Relaxed structures from a DFT study of acetylacetone (enol) adsorbed on fluorinated rutile SnO2(110), with 4.7 terminal F and 4.7 bridging F per nm²

They can include metastable forms and reference structures, such as a clean host or a free molecule. Learned potentials proposed many of the starting structures, and made any amorphous part.

A slab (C5F24H8O86Sn48), relaxed in r2SCAN+rVV10 with the first 78 atoms held:
171
Lattice="11.7086 0 0 4.0184 10.9974 0 0 0 35" pbc="T T F"
F 2.622 1.834 5.001
F 5.241 3.667 5.001
F 7.865 5.499 5.001
F 10.487 7.33 5.001
F 13.108 9.16 5.001
F 4.019 10.996 5
F 7.162 0.92 5.77
F 9.783 2.751 5.77
F 12.404 4.586 5.769
F 3.317 6.419 5.77
F 5.939 8.251 5.77
F 8.559 10.085 5.769
Sn 11.705 0.003 6.897
Sn 2.618 1.837 6.897
Sn 5.239 3.67 6.898
Sn 7.86 5.502 6.898
Sn 10.481 7.336 6.897
Sn 13.102 9.168 6.897
O 9.626 0.186 7.003
O 4.697 1.655 7.011
O 12.247 2.019 7.004
O 7.318 3.487 7.01
O 3.159 3.853 7.006
O 9.939 5.321 7.011
O 5.781 5.686 7.006
O 12.559 7.154 7.012
O 8.402 7.519 7.005
O 3.473 8.987 7.01
O 11.023 9.352 7.005
O 6.094 10.82 7.011
Sn 5.851 0.004 7.1
Sn 8.472 1.837 7.101
Sn 11.093 3.67 7.098
Sn 13.714 5.503 7.1
Sn 4.627 7.336 7.1
Sn 7.248 9.169 7.099
O 7.161 0.921 8.353
O 9.782 2.755 8.352
O 12.402 4.587 8.352
O 3.316 6.42 8.352
O 5.937 8.254 8.352
O 8.558 10.087 8.352
O 11.704 0.006 8.982
O 2.617 1.838 8.983
O 5.239 3.671 8.984
O 7.86 5.503 8.984
O 10.481 7.336 8.983
O 13.102 9.17 8.983
Sn 1.308 0.92 10.277
Sn 3.929 2.753 10.277
Sn 6.55 4.586 10.278
Sn 9.171 6.419 10.278
Sn 11.792 8.252 10.277
Sn 14.413 10.085 10.277
O 9.217 0.771 10.363
Sn 7.162 0.921 10.416
O 5.106 1.071 10.364
O 11.839 2.604 10.364
Sn 9.783 2.753 10.415
O 7.727 2.903 10.363
O 2.751 4.437 10.364
Sn 12.404 4.586 10.414
O 10.348 4.736 10.364
O 5.373 6.27 10.362
Sn 3.317 6.42 10.415
O 12.969 6.569 10.362
O 7.994 8.103 10.363
Sn 5.938 8.252 10.415
O 3.882 8.402 10.363
O 10.614 9.936 10.362
Sn 8.559 10.085 10.415
O 6.503 10.235 10.362
O 11.706 0.004 11.594
O 2.618 1.837 11.595
O 5.239 3.671 11.595
O 7.86 5.504 11.595
O 10.482 7.336 11.595
O 13.102 9.169 11.594
O 7.16 0.918 12.446
O 9.787 2.755 12.445
O 12.409 4.59 12.45
O 3.31 6.419 12.452
O 5.941 8.259 12.452
O 8.555 10.082 12.45
Sn 11.705 0.006 13.627
Sn 2.618 1.836 13.614
Sn 10.484 7.336 13.614
Sn 13.101 9.17 13.627
O 9.65 0.153 13.675
O 4.678 1.7 13.713
O 12.27 1.988 13.669
O 7.301 3.513 13.661
Sn 5.256 3.683 13.681
O 3.194 3.82 13.723
O 9.904 5.354 13.713
Sn 7.844 5.492 13.681
O 5.799 5.66 13.658
O 12.542 7.187 13.676
O 8.422 7.477 13.723
O 3.449 9.022 13.683
O 11.046 9.32 13.669
O 6.069 10.848 13.676
Sn 5.849 0.005 13.756
Sn 8.474 1.836 13.751
Sn 11.094 3.673 13.755
Sn 13.718 5.504 13.776
Sn 4.626 7.339 13.754
Sn 7.247 9.166 13.777
O 7.173 0.908 15.041
O 9.792 2.739 15.041
O 12.388 4.596 15.049
O 8.557 10.104 15.05
O 3.332 6.428 15.063
O 5.926 8.242 15.063
O 11.701 0.006 15.691
O 2.583 1.819 15.66
O 10.511 7.364 15.661
O 13.104 9.174 15.691
O 5.312 3.728 15.776
O 7.781 5.455 15.776
Sn 3.902 2.767 16.836
Sn 9.169 6.449 16.836
Sn 1.294 0.924 16.948
Sn 11.795 8.267 16.949
Sn 14.418 10.079 16.938
O 9.244 0.734 17.044
O 5.084 1.112 17.009
O 11.854 2.576 17.041
O 7.721 2.913 17.012
O 2.724 4.423 16.969
O 10.318 4.772 17.009
O 12.941 6.619 17.033
O 8.018 8.125 16.969
O 10.638 9.913 17.044
O 6.467 10.28 17.032
Sn 7.16 0.919 17.107
Sn 9.786 2.756 17.107
Sn 12.382 4.606 17.135
Sn 3.315 6.408 17.138
Sn 5.95 8.251 17.138
O 3.866 8.425 17.053
Sn 8.549 10.114 17.135
O 5.403 6.228 17.197
Sn 6.574 4.552 17.33
F 2.611 1.851 18.231
F 10.472 7.348 18.231
F 11.693 0.003 18.283
F 4.896 3.637 18.326
F 8.008 5.815 18.326
F 13.11 9.179 18.284
F 7.165 0.934 19.022
F 9.778 2.756 19.021
F 12.386 4.591 19.04
F 3.209 6.432 19.048
F 5.965 8.363 19.047
F 8.562 10.105 19.041
O 7.022 3.911 19.42
H 4.863 5.464 20.003
H 6.293 6.478 19.987
H 8.126 2.283 20.2
C 6.66 4.451 20.521
C 5.803 5.662 20.522
O 8.347 2.024 21.117
H 5.574 6.001 21.528
C 7.06 3.928 21.769
C 7.839 2.817 22.014
H 6.712 4.464 22.638
C 8.186 2.401 23.398
H 9.272 2.356 23.496
H 7.809 1.391 23.573
H 7.777 3.079 24.141

A slab (C5F24H8O86Sn48), relaxed in r2SCAN+rVV10 with the first 78 atoms held:
171
Lattice="11.7086 0 0 4.0184 10.9974 0 0 0 35" pbc="T T F"
F 2.622 1.834 5.001
F 5.241 3.667 5.001
F 7.865 5.499 5.001
F 10.487 7.33 5.001
F 13.108 9.16 5.001
F 4.019 10.996 5
F 7.162 0.92 5.77
F 9.783 2.751 5.77
F 12.404 4.586 5.769
F 3.317 6.419 5.77
F 5.939 8.251 5.77
F 8.559 10.085 5.769
Sn 11.705 0.003 6.897
Sn 2.618 1.837 6.897
Sn 5.239 3.67 6.898
Sn 7.86 5.502 6.898
Sn 10.481 7.336 6.897
Sn 13.102 9.168 6.897
O 9.626 0.186 7.003
O 4.697 1.655 7.011
O 12.247 2.019 7.004
O 7.318 3.487 7.01
O 3.159 3.853 7.006
O 9.939 5.321 7.011
O 5.781 5.686 7.006
O 12.559 7.154 7.012
O 8.402 7.519 7.005
O 3.473 8.987 7.01
O 11.023 9.352 7.005
O 6.094 10.82 7.011
Sn 5.851 0.004 7.1
Sn 8.472 1.837 7.101
Sn 11.093 3.67 7.098
Sn 13.714 5.503 7.1
Sn 4.627 7.336 7.1
Sn 7.248 9.169 7.099
O 7.161 0.921 8.353
O 9.782 2.755 8.352
O 12.402 4.587 8.352
O 3.316 6.42 8.352
O 5.937 8.254 8.352
O 8.558 10.087 8.352
O 11.704 0.006 8.982
O 2.617 1.838 8.983
O 5.239 3.671 8.984
O 7.86 5.503 8.984
O 10.481 7.336 8.983
O 13.102 9.17 8.983
Sn 1.308 0.92 10.277
Sn 3.929 2.753 10.277
Sn 6.55 4.586 10.278
Sn 9.171 6.419 10.278
Sn 11.792 8.252 10.277
Sn 14.413 10.085 10.277
O 9.217 0.771 10.363
Sn 7.162 0.921 10.416
O 5.106 1.071 10.364
O 11.839 2.604 10.364
Sn 9.783 2.753 10.415
O 7.727 2.903 10.363
O 2.751 4.437 10.364
Sn 12.404 4.586 10.414
O 10.348 4.736 10.364
O 5.373 6.27 10.362
Sn 3.317 6.42 10.415
O 12.969 6.569 10.362
O 7.994 8.103 10.363
Sn 5.938 8.252 10.415
O 3.882 8.402 10.363
O 10.614 9.936 10.362
Sn 8.559 10.085 10.415
O 6.503 10.235 10.362
O 11.706 0.004 11.594
O 2.618 1.837 11.595
O 5.239 3.671 11.595
O 7.86 5.504 11.595
O 10.482 7.336 11.595
O 13.102 9.169 11.594
O 7.161 0.919 12.458
O 9.782 2.75 12.456
O 12.407 4.586 12.455
O 3.319 6.419 12.457
O 5.938 8.252 12.458
O 8.559 10.085 12.458
Sn 11.706 0.003 13.63
Sn 2.618 1.836 13.63
Sn 5.239 3.669 13.627
Sn 7.863 5.504 13.633
Sn 10.48 7.334 13.635
Sn 13.103 9.169 13.628
O 9.65 0.154 13.693
O 4.674 1.687 13.692
O 12.271 1.985 13.694
O 7.295 3.521 13.695
O 3.183 3.819 13.693
O 9.918 5.351 13.685
O 5.806 5.651 13.7
O 12.537 7.186 13.695
O 8.425 7.486 13.689
O 3.451 9.019 13.69
O 11.047 9.316 13.699
O 6.071 10.852 13.694
Sn 5.851 0.003 13.774
Sn 8.471 1.837 13.772
Sn 11.094 3.669 13.764
Sn 13.716 5.504 13.769
Sn 4.629 7.336 13.774
Sn 7.249 9.168 13.774
O 7.162 0.921 15.072
O 9.784 2.758 15.07
O 12.4 4.588 15.067
O 3.315 6.421 15.071
O 5.938 8.253 15.077
O 8.559 10.083 15.076
O 11.707 0 15.7
O 2.618 1.834 15.699
O 5.238 3.662 15.694
O 7.873 5.507 15.703
O 10.474 7.324 15.705
O 13.11 9.169 15.695
Sn 1.309 0.917 16.946
Sn 3.929 2.749 16.947
Sn 6.548 4.583 16.928
Sn 11.797 8.253 16.933
O 2.777 4.4 17.046
Sn 9.168 6.419 16.985
Sn 14.415 10.083 16.951
O 9.244 0.738 17.059
O 5.084 1.102 17.059
O 11.862 2.57 17.051
Sn 9.785 2.751 17.146
O 7.71 2.933 17.053
Sn 12.408 4.583 17.141
O 10.329 4.769 17.09
O 5.391 6.234 17.053
O 12.949 6.595 17.059
O 8.014 8.068 17.072
O 3.855 8.43 17.066
O 10.642 9.907 17.054
O 6.482 10.265 17.063
Sn 7.163 0.92 17.155
Sn 3.318 6.416 17.153
Sn 5.937 8.25 17.161
Sn 8.562 10.082 17.159
F 11.707 0.007 18.287
F 2.615 1.839 18.286
F 5.241 3.669 18.279
F 7.833 5.469 18.279
F 10.503 7.362 18.271
F 13.104 9.168 18.279
F 7.174 0.954 19.06
F 9.803 2.745 19.058
F 12.453 4.547 19.05
F 3.304 6.38 19.063
F 5.911 8.248 19.062
F 8.571 10.097 19.061
O 9.201 6.464 20.461
H 8.346 3.604 20.571
H 10.559 7.066 20.559
O 11.564 7.05 20.813
H 13.765 5.644 20.968
H 7.284 4.954 21.057
C 9.367 5.385 21.086
C 8.222 4.443 21.264
C 11.733 5.907 21.42
C 10.652 5.054 21.617
C 13.116 5.612 21.847
H 10.802 4.115 22.13
H 8.213 4.023 22.271
H 13.189 4.64 22.327
H 13.463 6.391 22.529

A slab (C5F24H8O86Sn48), relaxed in r2SCAN+rVV10 with the first 78 atoms held:
171
Lattice="11.7086 0 0 4.0184 10.9974 0 0 0 35" pbc="T T F"
F 2.622 1.834 5.001
F 5.241 3.667 5.001
F 7.865 5.499 5.001
F 10.487 7.33 5.001
F 13.108 9.16 5.001
F 4.019 10.996 5
F 7.162 0.92 5.77
F 9.783 2.751 5.77
F 12.404 4.586 5.769
F 3.317 6.419 5.77
F 5.939 8.251 5.77
F 8.559 10.085 5.769
Sn 11.705 0.003 6.897
Sn 2.618 1.837 6.897
Sn 5.239 3.67 6.898
Sn 7.86 5.502 6.898
Sn 10.481 7.336 6.897
Sn 13.102 9.168 6.897
O 9.626 0.186 7.003
O 4.697 1.655 7.011
O 12.247 2.019 7.004
O 7.318 3.487 7.01
O 3.159 3.853 7.006
O 9.939 5.321 7.011
O 5.781 5.686 7.006
O 12.559 7.154 7.012
O 8.402 7.519 7.005
O 3.473 8.987 7.01
O 11.023 9.352 7.005
O 6.094 10.82 7.011
Sn 5.851 0.004 7.1
Sn 8.472 1.837 7.101
Sn 11.093 3.67 7.098
Sn 13.714 5.503 7.1
Sn 4.627 7.336 7.1
Sn 7.248 9.169 7.099
O 7.161 0.921 8.353
O 9.782 2.755 8.352
O 12.402 4.587 8.352
O 3.316 6.42 8.352
O 5.937 8.254 8.352
O 8.558 10.087 8.352
O 11.704 0.006 8.982
O 2.617 1.838 8.983
O 5.239 3.671 8.984
O 7.86 5.503 8.984
O 10.481 7.336 8.983
O 13.102 9.17 8.983
Sn 1.308 0.92 10.277
Sn 3.929 2.753 10.277
Sn 6.55 4.586 10.278
Sn 9.171 6.419 10.278
Sn 11.792 8.252 10.277
Sn 14.413 10.085 10.277
O 9.217 0.771 10.363
Sn 7.162 0.921 10.416
O 5.106 1.071 10.364
O 11.839 2.604 10.364
Sn 9.783 2.753 10.415
O 7.727 2.903 10.363
O 2.751 4.437 10.364
Sn 12.404 4.586 10.414
O 10.348 4.736 10.364
O 5.373 6.27 10.362
Sn 3.317 6.42 10.415
O 12.969 6.569 10.362
O 7.994 8.103 10.363
Sn 5.938 8.252 10.415
O 3.882 8.402 10.363
O 10.614 9.936 10.362
Sn 8.559 10.085 10.415
O 6.503 10.235 10.362
O 11.706 0.004 11.594
O 2.618 1.837 11.595
O 5.239 3.671 11.595
O 7.86 5.504 11.595
O 10.482 7.336 11.595
O 13.102 9.169 11.594
O 7.16 0.914 12.449
O 9.792 2.754 12.449
O 12.402 4.586 12.45
O 3.313 6.421 12.447
O 5.938 8.256 12.447
O 8.561 10.086 12.449
Sn 0 0.003 13.625
Sn 2.619 1.841 13.614
Sn 10.479 7.337 13.616
Sn 13.103 9.166 13.625
O 9.652 0.151 13.681
O 4.68 1.696 13.72
Sn 8.476 1.835 13.747
O 12.269 1.986 13.676
O 7.302 3.512 13.657
Sn 5.257 3.682 13.687
O 3.197 3.821 13.714
O 9.906 5.352 13.724
Sn 7.843 5.491 13.688
O 5.799 5.661 13.662
O 12.535 7.185 13.671
O 8.42 7.474 13.715
O 3.449 9.021 13.678
O 11.047 9.321 13.674
O 6.075 10.854 13.669
Sn 5.851 0.004 13.766
Sn 11.095 3.671 13.77
Sn 13.715 5.503 13.76
Sn 4.625 7.336 13.758
Sn 7.249 9.169 13.757
O 7.173 0.924 15.048
O 3.303 6.437 15.047
O 5.928 8.272 15.041
O 9.773 2.746 15.052
O 12.419 4.574 15.051
O 8.567 10.069 15.052
O 0.001 0.002 15.687
O 2.601 1.817 15.664
O 10.504 7.355 15.665
O 13.101 9.168 15.688
O 5.323 3.714 15.782
O 7.788 5.44 15.787
Sn 3.938 2.732 16.846
Sn 9.19 6.401 16.848
Sn 1.31 0.91 16.942
Sn 11.804 8.244 16.945
Sn 14.413 10.088 16.927
O 9.239 0.743 17.021
O 5.098 1.055 17.007
O 11.869 2.556 17.03
O 2.782 4.404 17.027
O 10.37 4.746 16.984
O 5.376 6.263 16.962
O 12.945 6.593 17.022
O 8.017 8.059 17.024
O 3.856 8.443 17.032
O 10.654 9.894 17.045
O 6.49 10.266 17.022
Sn 7.16 0.914 17.11
Sn 9.785 2.763 17.119
O 7.697 2.932 17.148
Sn 12.427 4.569 17.135
Sn 3.317 6.421 17.122
Sn 5.937 8.254 17.105
Sn 8.567 10.058 17.137
Sn 6.525 4.618 17.372
F 2.632 1.826 18.233
F 10.486 7.32 18.236
F 5.091 3.397 18.336
F 8.189 5.512 18.345
F 13.114 9.174 18.276
F 15.717 10.995 18.276
F 7.283 0.794 19.048
F 9.878 2.66 19.034
F 12.391 4.568 19.043
F 3.199 6.495 19.028
F 5.946 8.358 19.012
F 8.584 10.076 19.044
O 5.912 5.447 19.333
H 7.601 2.265 19.769
O 7.311 3.196 19.875
C 6.248 5.686 20.526
H 4.575 6.998 20.697
C 7.751 3.786 20.966
C 5.474 6.744 21.247
H 9.641 2.913 21.272
C 7.265 5.026 21.266
H 6.101 7.637 21.323
C 8.705 3.04 21.821
H 8.315 2.041 22.034
H 7.55 5.465 22.21
H 5.239 6.409 22.258
H 8.895 3.562 22.755

A slab (C5F24H8O86Sn48), relaxed in r2SCAN+rVV10 with the first 78 atoms held:
171
Lattice="11.7086 0 0 4.0184 10.9974 0 0 0 35" pbc="T T F"
F 2.622 1.834 5.001
F 5.241 3.667 5.001
F 7.865 5.499 5.001
F 10.487 7.33 5.001
F 13.108 9.16 5.001
F 4.019 10.996 5
F 7.162 0.92 5.77
F 9.783 2.751 5.77
F 12.404 4.586 5.769
F 3.317 6.419 5.77
F 5.939 8.251 5.77
F 8.559 10.085 5.769
Sn 11.705 0.003 6.897
Sn 2.618 1.837 6.897
Sn 5.239 3.67 6.898
Sn 7.86 5.502 6.898
Sn 10.481 7.336 6.897
Sn 13.102 9.168 6.897
O 9.626 0.186 7.003
O 4.697 1.655 7.011
O 12.247 2.019 7.004
O 7.318 3.487 7.01
O 3.159 3.853 7.006
O 9.939 5.321 7.011
O 5.781 5.686 7.006
O 12.559 7.154 7.012
O 8.402 7.519 7.005
O 3.473 8.987 7.01
O 11.023 9.352 7.005
O 6.094 10.82 7.011
Sn 5.851 0.004 7.1
Sn 8.472 1.837 7.101
Sn 11.093 3.67 7.098
Sn 13.714 5.503 7.1
Sn 4.627 7.336 7.1
Sn 7.248 9.169 7.099
O 7.161 0.921 8.353
O 9.782 2.755 8.352
O 12.402 4.587 8.352
O 3.316 6.42 8.352
O 5.937 8.254 8.352
O 8.558 10.087 8.352
O 11.704 0.006 8.982
O 2.617 1.838 8.983
O 5.239 3.671 8.984
O 7.86 5.503 8.984
O 10.481 7.336 8.983
O 13.102 9.17 8.983
Sn 1.308 0.92 10.277
Sn 3.929 2.753 10.277
Sn 6.55 4.586 10.278
Sn 9.171 6.419 10.278
Sn 11.792 8.252 10.277
Sn 14.413 10.085 10.277
O 9.217 0.771 10.363
Sn 7.162 0.921 10.416
O 5.106 1.071 10.364
O 11.839 2.604 10.364
Sn 9.783 2.753 10.415
O 7.727 2.903 10.363
O 2.751 4.437 10.364
Sn 12.404 4.586 10.414
O 10.348 4.736 10.364
O 5.373 6.27 10.362
Sn 3.317 6.42 10.415
O 12.969 6.569 10.362
O 7.994 8.103 10.363
Sn 5.938 8.252 10.415
O 3.882 8.402 10.363
O 10.614 9.936 10.362
Sn 8.559 10.085 10.415
O 6.503 10.235 10.362
O 11.706 0.004 11.594
O 2.618 1.837 11.595
O 5.239 3.671 11.595
O 7.86 5.504 11.595
O 10.482 7.336 11.595
O 13.102 9.169 11.594
O 7.161 0.919 12.459
O 9.782 2.751 12.457
O 12.406 4.586 12.456
O 3.319 6.42 12.458
O 5.939 8.252 12.46
O 8.559 10.085 12.46
Sn 11.706 0.003 13.63
Sn 2.619 1.836 13.629
Sn 5.239 3.669 13.627
Sn 7.862 5.504 13.631
Sn 10.481 7.335 13.633
Sn 13.104 9.169 13.628
O 9.651 0.154 13.696
O 4.674 1.687 13.696
O 12.271 1.986 13.696
O 7.295 3.521 13.698
O 3.183 3.819 13.696
O 9.918 5.352 13.69
O 5.806 5.651 13.701
O 12.538 7.186 13.697
O 8.426 7.485 13.694
O 3.451 9.019 13.694
O 11.048 9.317 13.7
O 6.071 10.852 13.697
Sn 5.851 0.003 13.775
Sn 8.471 1.836 13.772
Sn 11.094 3.669 13.764
Sn 13.716 5.504 13.768
Sn 4.629 7.336 13.774
Sn 7.249 9.168 13.775
O 7.163 0.921 15.076
O 9.784 2.757 15.072
O 12.401 4.587 15.068
O 3.315 6.42 15.073
O 5.938 8.252 15.079
O 8.56 10.083 15.079
O 11.707 0.001 15.702
O 2.618 1.835 15.701
O 5.238 3.663 15.697
O 7.87 5.505 15.702
O 10.478 7.328 15.704
O 13.109 9.169 15.698
Sn 1.31 0.917 16.947
Sn 3.93 2.749 16.947
Sn 6.549 4.583 16.932
Sn 11.797 8.253 16.938
Sn 9.168 6.42 16.971
Sn 14.416 10.083 16.951
O 9.245 0.739 17.067
O 5.085 1.102 17.064
O 11.863 2.57 17.058
Sn 9.785 2.751 17.147
O 7.71 2.934 17.061
O 2.776 4.401 17.055
Sn 12.408 4.582 17.139
O 10.329 4.769 17.088
O 5.392 6.234 17.061
O 12.949 6.595 17.066
O 8.015 8.068 17.072
O 3.856 8.429 17.069
O 10.643 9.906 17.062
O 6.482 10.265 17.067
Sn 7.163 0.92 17.157
Sn 3.318 6.416 17.153
Sn 5.938 8.25 17.162
Sn 8.562 10.082 17.161
F 11.708 0.007 18.289
F 2.615 1.839 18.288
F 5.242 3.669 18.283
F 7.844 5.475 18.28
F 10.498 7.35 18.277
F 13.105 9.166 18.284
F 7.175 0.956 19.064
F 9.805 2.756 19.061
F 12.441 4.555 19.052
F 3.301 6.385 19.066
F 5.914 8.245 19.064
F 8.572 10.092 19.064
O 9.162 6.517 20.539
H 8.35 3.607 20.564
H 10.516 7.115 20.623
H 13.765 5.74 20.906
O 11.529 7.094 20.857
H 7.269 4.949 21.039
C 9.346 5.402 21.085
C 8.211 4.449 21.251
C 11.727 5.92 21.382
C 10.656 5.039 21.543
C 13.117 5.616 21.777
H 10.83 4.063 21.972
H 13.211 4.607 22.168
H 8.201 4.032 22.26
H 13.447 6.339 22.528
